Relaxed structures: AlSeO4F

One point defect at a time was put into AlSeO4F: F vacancy; O interstitial; F interstitial. The perfect cell has 28 atoms. Its lattice was held, and the atoms relaxed.

AlSeO4F (P-1), relaxed in HSE06:
{"group": "P-1", "cell": {"a": 5.228, "b": 5.259, "c": 6.953, "alpha": 106.17, "beta": 106.49, "gamma": 99.89}, "sites": [["Al", "1a", 0, 0, 0], ["Al", "1b", 0, 0, 0.5], ["F", "2i", 0.0764, 0.9476, 0.755], ["O", "2i", 0.11, 0.6843, 0.3869], ["O", "2i", 0.2764, 0.3419, 0.1176], ["O", "2i", 0.2831, 0.837, 0.095], ["O", "2i", 0.3602, 0.2297, 0.5737], ["Se", "2i", 0.3245, 0.6614, 0.2561]]}

AlSeO4F (P-1), relaxed in r2SCAN+D3(BJ)-ATM:
{"group": "P-1", "cell": {"a": 5.176, "b": 5.237, "c": 6.91, "alpha": 105.81, "beta": 106.31, "gamma": 100.4}, "sites": [["Al", "1a", 0, 0, 0], ["Al", "1b", 0, 0, 0.5], ["F", "2i", 0.0848, 0.9533, 0.7579], ["O", "2i", 0.0967, 0.6741, 0.3845], ["O", "2i", 0.277, 0.8234, 0.0884], ["O", "2i", 0.2902, 0.3352, 0.1277], ["O", "2i", 0.362, 0.2222, 0.5622], ["Se", "2i", 0.322, 0.6559, 0.2587]]}

A neutral F vacancy in AlSeO4F (P-1), 28-atom cell, spin-polarized, relaxed in HSE06 (doubtful: the cell, or its vacuum, may be too small for this result):
27
Lattice="-4.3665 -5.1456 -0.0223 3.2087 -2.34 6.2664 -2.8795 2.8905 6.2436" pbc="T T T"
O -3.522 -3.744 0.646
F -1.117 -0.275 1.594
O -2.494 -2.311 2.611
Al -0.976 -1.194 3.138
O -3.816 -5.184 3.558
O -2.164 0.188 3.788
O -1.118 -4.965 3.904
Se -2.588 -5.062 4.62
F -1.014 -1.965 4.745
Se -3.519 0.065 4.681
O -2.841 -3.725 5.502
O 1.761 -1.23 5.622
O -3.34 -1.082 5.819
Al -1.885 -2.187 6.303
Al 2.929 -2.414 6.365
O -1.802 1.673 6.389
O -0.531 -3.396 6.879
O -0.99 -0.793 7.135
F -2.949 -2.532 7.728
Se -0.523 -4.733 7.821
Se -1.255 0.7 7.812
O -1.964 -4.868 8.588
O -2.698 0.484 8.638
Al -3.022 -3.417 9.212
O -0.062 0.65 9.244
O -1.524 -2.776 9.989
O -0.839 -0.858 11.557

A neutral F vacancy in AlSeO4F (P-1), 28-atom cell, spin-polarized, relaxed in PBEsol (doubtful: the cell, or its vacuum, may be too small for this result):
27
Lattice="-4.3483 -5.1378 -0.007 3.1853 -2.3467 6.2595 -2.8956 2.8912 6.2528" pbc="T T T"
O -3.478 -3.78 0.692
F -1.145 -0.295 1.585
O -2.514 -2.307 2.686
Al -0.982 -1.196 3.146
O -3.763 -5.197 3.491
O -2.092 0.242 3.811
O -1.041 -4.941 3.972
Se -2.568 -5.051 4.62
Se -3.488 0.102 4.675
F -0.996 -1.951 4.769
O -2.889 -3.682 5.469
O 1.711 -1.209 5.661
O -3.361 -1.065 5.831
Al -1.913 -2.2 6.305
Al 2.911 -2.414 6.356
O -1.82 1.654 6.368
O -0.552 -3.417 6.863
O -0.989 -0.847 7.186
F -3.017 -2.541 7.718
Se -0.558 -4.748 7.847
Se -1.303 0.667 7.846
O -2.036 -4.897 8.594
O -2.774 0.422 8.658
Al -3.03 -3.4 9.232
O -0.113 0.68 9.293
O -1.471 -2.749 9.884
O -0.902 -0.825 11.534

A neutral F vacancy in AlSeO4F (P-1), 28-atom cell, spin-polarized, relaxed in r2SCAN (doubtful: the cell, or its vacuum, may be too small for this result):
27
Lattice="-4.3328 -5.1226 -0.0213 3.1827 -2.3297 6.2447 -2.8786 2.8945 6.2397" pbc="T T T"
O -3.472 -3.758 0.656
F -1.131 -0.289 1.576
O -2.49 -2.308 2.649
Al -0.973 -1.185 3.131
O -3.776 -5.151 3.498
O -2.123 0.229 3.784
O -1.071 -4.916 3.918
Se -2.569 -5.015 4.599
F -0.994 -1.936 4.747
Se -3.49 0.098 4.673
O -2.86 -3.667 5.469
O 1.717 -1.198 5.627
O -3.327 -1.044 5.829
Al 2.899 -2.4 6.33
Al -1.882 -2.173 6.293
O -1.817 1.657 6.348
O -0.53 -3.39 6.849
O -0.966 -0.806 7.152
F -2.962 -2.515 7.71
Se -0.534 -4.727 7.808
Se -1.265 0.697 7.813
O -1.997 -4.868 8.553
O -2.72 0.465 8.631
Al -3.012 -3.386 9.205
O -0.091 0.671 9.274
O -1.488 -2.762 9.919
O -0.89 -0.819 11.514

A neutral F vacancy in AlSeO4F (P-1), 28-atom cell, spin-polarized, relaxed in r2SCAN+D3(BJ)-ATM (doubtful: the cell, or its vacuum, may be too small for this result):
27
Lattice="-4.2974 -5.0945 -0.0294 3.183 -2.3293 6.2358 -2.87 2.901 6.2289" pbc="T T T"
O -3.438 -3.732 0.638
F -1.127 -0.283 1.569
O -2.478 -2.295 2.65
Al -0.963 -1.176 3.121
O -3.734 -5.118 3.475
O -2.105 0.242 3.778
O -1.038 -4.888 3.906
Se -2.536 -4.986 4.585
F -0.972 -1.921 4.737
Se -3.468 0.111 4.669
O -2.834 -3.642 5.457
O 1.712 -1.197 5.617
O -3.301 -1.026 5.83
Al 2.901 -2.397 6.314
Al -1.856 -2.153 6.283
O -1.805 1.668 6.326
O -0.504 -3.368 6.837
O -0.938 -0.786 7.136
F -2.932 -2.493 7.7
Se -0.511 -4.708 7.789
Se -1.251 0.713 7.798
O -1.979 -4.852 8.522
O -2.71 0.476 8.604
Al -2.981 -3.365 9.191
O -0.098 0.673 9.268
O -1.459 -2.767 9.91
O -0.882 -0.809 11.494

A neutral O interstitial in AlSeO4F (P-1), 28-atom cell, relaxed in HSE06:
29
Lattice="-4.3665 -5.1456 -0.0223 3.2087 -2.34 6.2664 -2.8795 2.8905 6.2436" pbc="T T T"
F -1.162 -0.428 1.336
O -2.575 -2.455 2.571
Al -1.155 -1.347 2.971
O 0.376 -0.412 3.137
O -2.214 0.036 3.673
O -1.327 -4.957 3.834
O -4.003 -4.593 4.154
Se -3.535 -0.102 4.615
F -1.14 -2.15 4.663
Se -2.559 -5.085 4.875
O 1.627 -1.437 5.485
O -3.471 -1.428 5.567
O -2.602 -3.976 6.043
Al -1.937 -2.251 6.314
O -0.516 -5.867 6.733
O -5.841 -3.209 6.827
O -1.108 -0.665 6.765
O -0.493 -3.194 7.103
Se -0.627 -4.658 7.817
Se -1.438 0.584 7.761
F -2.946 -2.461 7.85
O -2.865 0.244 8.472
O -2.001 -4.835 8.673
O -0.222 0.666 8.826
Al -3.103 -3.465 9.344
O -1.624 -2.491 9.924
F -3.22 -4.378 10.902
O -0.515 -1.127 11.794
Al 0.221 0.471 12.454

A neutral O interstitial in AlSeO4F (P-1), 28-atom cell, relaxed in PBEsol:
29
Lattice="-4.3483 -5.1378 -0.007 3.1853 -2.3467 6.2595 -2.8956 2.8912 6.2528" pbc="T T T"
F -1.169 -0.396 1.353
O -2.583 -2.458 2.61
Al -1.16 -1.348 2.983
O 0.404 -0.463 3.144
O -2.174 0.068 3.702
O -1.292 -4.939 3.847
O -3.998 -4.555 4.142
Se -3.529 -0.103 4.626
F -1.145 -2.172 4.672
Se -2.551 -5.092 4.884
O 1.588 -1.472 5.474
O -3.512 -1.474 5.553
O -3.745 1.198 5.591
O -2.62 -3.989 6.091
Al 3.081 -2.419 6.21
Al -1.963 -2.25 6.318
O -0.51 -5.85 6.702
O -1.131 -0.646 6.722
O -5.808 -3.159 6.857
O -0.499 -3.149 7.13
Se -0.657 -4.645 7.82
Se -1.467 0.593 7.763
F -2.991 -2.454 7.855
O -2.918 0.227 8.459
O -2.047 -4.865 8.679
O -0.252 0.626 8.863
Al -3.12 -3.467 9.357
O -1.629 -2.467 9.876
F -3.219 -4.386 10.922

A neutral O interstitial in AlSeO4F (P-1), 28-atom cell, relaxed in r2SCAN:
29
Lattice="-4.3328 -5.1226 -0.0213 3.1827 -2.3297 6.2447 -2.8786 2.8945 6.2397" pbc="T T T"
F -1.169 -0.426 1.329
O -2.563 -2.451 2.603
Al -1.145 -1.332 2.967
O 0.378 -0.367 3.093
O -2.182 0.068 3.668
O -1.305 -4.916 3.824
O -4.004 -4.535 4.158
Se -3.517 -0.089 4.602
F -1.117 -2.133 4.656
Se -2.551 -5.058 4.861
O -3.474 -1.441 5.536
O 1.595 -1.448 5.453
O -2.602 -3.963 6.055
Al -1.936 -2.239 6.299
O -0.498 -5.842 6.702
O -1.103 -0.652 6.736
O -5.79 -3.168 6.825
O -0.488 -3.162 7.099
Se -0.632 -4.64 7.804
F -2.963 -2.437 7.827
Se -1.443 0.588 7.75
O -2.88 0.244 8.458
O -2.018 -4.83 8.653
O -0.243 0.653 8.847
Al -3.099 -3.437 9.325
O -1.622 -2.446 9.861
F -3.194 -4.345 10.887
O -0.539 -1.118 11.79
Al 0.2 0.486 12.428

A neutral O interstitial in AlSeO4F (P-1), 28-atom cell, relaxed in r2SCAN+D3(BJ)-ATM:
29
Lattice="-4.2974 -5.0945 -0.0294 3.183 -2.3293 6.2358 -2.87 2.901 6.2289" pbc="T T T"
F -1.166 -0.419 1.326
O -2.55 -2.432 2.603
Al -1.13 -1.318 2.96
O 0.387 -0.342 3.073
O -2.157 0.086 3.666
O -1.268 -4.89 3.819
O -3.966 -4.503 4.148
F -1.094 -2.119 4.645
Se -3.495 -0.077 4.592
Se -2.518 -5.037 4.849
O 1.592 -1.458 5.44
O -3.456 -1.435 5.515
O -3.708 1.215 5.545
O -2.576 -3.948 6.05
Al -1.915 -2.224 6.283
O -0.466 -5.814 6.678
O -1.088 -0.636 6.716
O -5.741 -3.127 6.809
O -0.466 -3.14 7.086
Se -1.433 0.598 7.737
Se -0.609 -4.619 7.786
F -2.942 -2.413 7.807
O -2.872 0.256 8.439
O -1.998 -4.813 8.629
O -0.246 0.654 8.845
Al -3.066 -3.411 9.304
O -1.589 -2.424 9.828
F -3.149 -4.318 10.863
Al 0.212 0.492 12.409

A neutral F interstitial in AlSeO4F (P-1), 28-atom cell, spin-polarized, relaxed in HSE06:
29
Lattice="-4.3665 -5.1456 -0.0223 3.2087 -2.34 6.2664 -2.8795 2.8905 6.2436" pbc="T T T"
F -2.201 -2.791 0.594
O -3.66 -3.96 1.23
F -0.979 -0.456 1.466
O -2.617 -2.058 2.878
Al -0.96 -1.181 3.147
O -3.781 -5.353 3.579
O -1.187 -4.907 3.815
O -1.978 0.289 3.755
Se -3.408 0.116 4.521
Se -2.585 -5.081 4.639
F -1 -1.986 4.764
O -2.959 -3.709 5.416
O -3.322 -1.103 5.595
O -2.48 -6.284 5.742
Al -2.015 -2.281 6.242
Al -2.905 2.804 6.191
O -0.662 -3.448 6.807
O -1.496 1.687 6.764
O -1.036 -0.887 7.088
F -2.996 -2.553 7.737
Se -0.454 -4.625 7.914
Se -1.384 0.487 7.873
O -1.917 -4.763 8.674
O -2.775 0.317 8.71
O -4.539 -4.399 8.9
Al -2.983 -3.406 9.351
O -1.424 -2.412 9.742
F -3.026 -4.158 11.044
O -0.548 -0.804 11.49

A neutral F interstitial in AlSeO4F (P-1), 28-atom cell, spin-polarized, relaxed in PBEsol:
29
Lattice="-4.3483 -5.1378 -0.007 3.1853 -2.3467 6.2595 -2.8956 2.8912 6.2528" pbc="T T T"
F -2.15 -2.754 0.579
O -3.604 -3.99 1.266
F -1.003 -0.455 1.467
O -2.626 -2.052 2.914
Al -0.97 -1.183 3.15
O -3.754 -5.365 3.54
O -1.15 -4.871 3.83
O -1.947 0.325 3.779
Se -3.405 0.131 4.528
Se -2.574 -5.067 4.643
F -0.996 -1.98 4.779
O -3.01 -3.676 5.395
O -3.348 -1.102 5.618
O -2.484 -6.263 5.786
Al -2.035 -2.283 6.249
Al -2.904 2.829 6.222
O -0.685 -3.463 6.779
O -1.502 1.674 6.755
O -1.027 -0.918 7.114
F -3.04 -2.564 7.74
Se -0.48 -4.65 7.911
Se -1.417 0.47 7.893
O -1.963 -4.795 8.674
O -2.838 0.278 8.715
O -0.215 0.731 8.987
Al -3.003 -3.406 9.367
O -1.438 -2.401 9.7
F -3.024 -4.152 11.068
O -0.613 -0.78 11.495

A neutral F interstitial in AlSeO4F (P-1), 28-atom cell, spin-polarized, relaxed in r2SCAN:
29
Lattice="-4.3328 -5.1226 -0.0213 3.1827 -2.3297 6.2447 -2.8786 2.8945 6.2397" pbc="T T T"
F -2.144 -2.772 0.589
O -3.607 -3.967 1.239
F -0.994 -0.46 1.459
O -2.607 -2.058 2.896
Al -0.96 -1.177 3.14
O -3.748 -5.33 3.536
O -1.158 -4.854 3.811
O -1.952 0.321 3.751
Se -3.393 0.147 4.511
Se -2.57 -5.041 4.625
F -0.986 -1.969 4.761
O -2.982 -3.665 5.393
O -3.315 -1.08 5.591
O -2.475 -6.241 5.746
Al -2.014 -2.263 6.229
Al -2.898 2.822 6.197
O -1.496 1.679 6.741
O -0.665 -3.442 6.77
O -1.013 -0.896 7.089
F -3.009 -2.534 7.716
Se -0.467 -4.618 7.895
Se -1.394 0.482 7.868
O -1.939 -4.758 8.652
O -2.799 0.301 8.695
O -0.198 0.753 8.947
Al -2.981 -3.373 9.336
O -1.423 -2.379 9.683
F -3.005 -4.111 11.033
O -0.588 -0.758 11.454

A neutral F interstitial in AlSeO4F (P-1), 28-atom cell, spin-polarized, relaxed in r2SCAN+D3(BJ)-ATM:
29
Lattice="-4.2974 -5.0945 -0.0294 3.183 -2.3293 6.2358 -2.87 2.901 6.2289" pbc="T T T"
F -2.116 -2.75 0.587
O -3.579 -3.94 1.227
F -0.995 -0.459 1.454
O -2.594 -2.048 2.897
Al -0.949 -1.172 3.131
O -3.702 -5.302 3.509
O -1.924 0.333 3.748
O -1.121 -4.826 3.813
Se -3.369 0.16 4.498
Se -2.538 -5.019 4.614
F -0.965 -1.961 4.751
O -2.96 -3.65 5.39
O -3.298 -1.07 5.573
O -2.451 -6.225 5.728
Al -1.993 -2.245 6.215
Al -2.89 2.83 6.188
O -1.483 1.694 6.731
O -0.636 -3.417 6.758
O -0.992 -0.877 7.066
F -2.988 -2.507 7.7
Se -0.448 -4.597 7.881
Se -1.383 0.493 7.853
O -1.924 -4.736 8.626
O -2.792 0.307 8.671
O -0.199 0.759 8.945
Al -2.95 -3.343 9.317
O -1.388 -2.359 9.648
F -2.959 -4.075 11.011
O -0.572 -0.748 11.432
